Relaxed point defects in Li2CuI3 (Cmc21)

Each is one defect in a periodic cell, named by the atoms that it adds and removes. Nearby atoms may have rearranged, and its site needn't be the most stable one. Unless it was free, the lattice is the bulk crystal's, which may come from another functional.

Te in place of one I atom (Cu8I23Li16Te, charge -1), loosely relaxed in r2SCAN:
48
Lattice="0 -7.6938 7.2359 0 -7.6938 -7.2359 13.3409 0 0" pbc="T T T"
I 13.331 -8.86 -4.644
I 2.132 -5.196 -4.554
I 6.662 -5.038 -4.592
I 4.532 -9.018 -4.453
I 11.219 -5.197 -4.534
I 8.802 -9.015 -4.45
Cu 6.666 -10.279 -3.576
Li 2.147 -10.223 -3.597
Li 11.179 -10.23 -3.589
Li 4.409 -6.37 -3.594
Li 8.92 -6.361 -3.608
Cu 0.024 -6.485 -3.418
I 13.329 -14.228 -1.01
I 6.657 -10.344 -0.964
Te 0.032 -6.439 -0.962
I 6.676 -2.658 -0.981
I 4.562 -14.066 -0.873
I 8.781 -14.053 -0.858
I 2.112 -10.241 -0.852
I 2.162 -2.486 -0.866
I 11.173 -2.5 -0.87
I 11.217 -10.22 -0.846
I 4.565 -6.344 -0.834
I 8.813 -6.344 -0.844
Li 2.195 -12.854 -0.057
Cu 6.66 -12.768 0.026
Li 11.14 -12.825 -0.029
Li 4.397 -8.985 -0.018
Li 8.911 -8.985 -0.02
Cu 0.006 -8.72 -0.047
Li 2.133 -5.174 -0.017
Li 11.251 -5.191 -0.03
Cu 6.697 -5.087 0.017
Li 4.466 -1.297 0.011
Li 8.882 -1.29 0.018
Cu 13.329 -1.271 -0.007
I -0.001 -8.904 2.628
I 6.687 -5.008 2.642
I 4.529 -9.035 2.761
I 8.804 -9.033 2.762
I 2.142 -5.171 2.793
I 11.201 -5.172 2.784
Li 2.162 -10.298 3.606
Cu 6.666 -10.302 3.628
Li 11.172 -10.295 3.604
Cu 13.339 -6.486 3.604
Li 4.468 -6.39 3.587
Li 8.893 -6.397 3.61

Te in place of one I atom (Cu8I23Li16Te, atomic moments summing to 0.8 μB), loosely relaxed in r2SCAN:
48
Lattice="0 -7.6938 7.2359 0 -7.6938 -7.2359 13.3409 0 0" pbc="T T T"
I 0.017 -8.819 -4.625
I 6.673 -5.017 -4.616
I 4.536 -9.022 -4.476
I 8.805 -9.01 -4.466
I 2.139 -5.181 -4.532
I 11.244 -5.162 -4.51
Cu 6.672 -10.293 -3.612
Li 2.188 -10.226 -3.623
Li 11.166 -10.196 -3.628
Li 4.47 -6.386 -3.631
Li 8.904 -6.361 -3.632
Cu 0.092 -6.419 -3.427
I 0.001 -14.206 -1.008
I 6.685 -10.347 -0.996
Te 13.193 -6.518 -1.008
I 6.666 -2.654 -0.998
I 4.559 -14.065 -0.869
I 8.809 -14.027 -0.857
I 2.148 -10.223 -0.855
I 11.259 -10.161 -0.85
I 4.52 -6.348 -0.867
I 8.797 -6.33 -0.859
I 2.114 -2.545 -0.849
I 11.187 -2.451 -0.847
Li 2.212 -12.86 -0.062
Cu 0.034 -8.774 -0.058
Cu 6.673 -12.761 0.008
Li 11.157 -12.819 -0.022
Li 4.477 -8.982 -0.014
Li 8.884 -8.96 -0.01
Li 2.162 -5.192 0
Cu 6.66 -5.081 -0.009
Li 11.129 -5.075 0.039
Li 4.458 -1.308 -0.007
Li 8.851 -1.267 0.004
Cu 0.007 -1.229 0.004
I 0.007 -8.886 2.629
I 6.664 -5.012 2.612
I 4.534 -9.025 2.755
I 8.804 -9.015 2.754
I 2.12 -5.174 2.756
I 11.195 -5.146 2.812
Cu 6.674 -10.292 3.617
Li 2.197 -10.247 3.619
Li 11.142 -10.246 3.617
Cu 13.328 -6.464 3.609
Li 4.468 -6.39 3.598
Li 8.858 -6.383 3.614
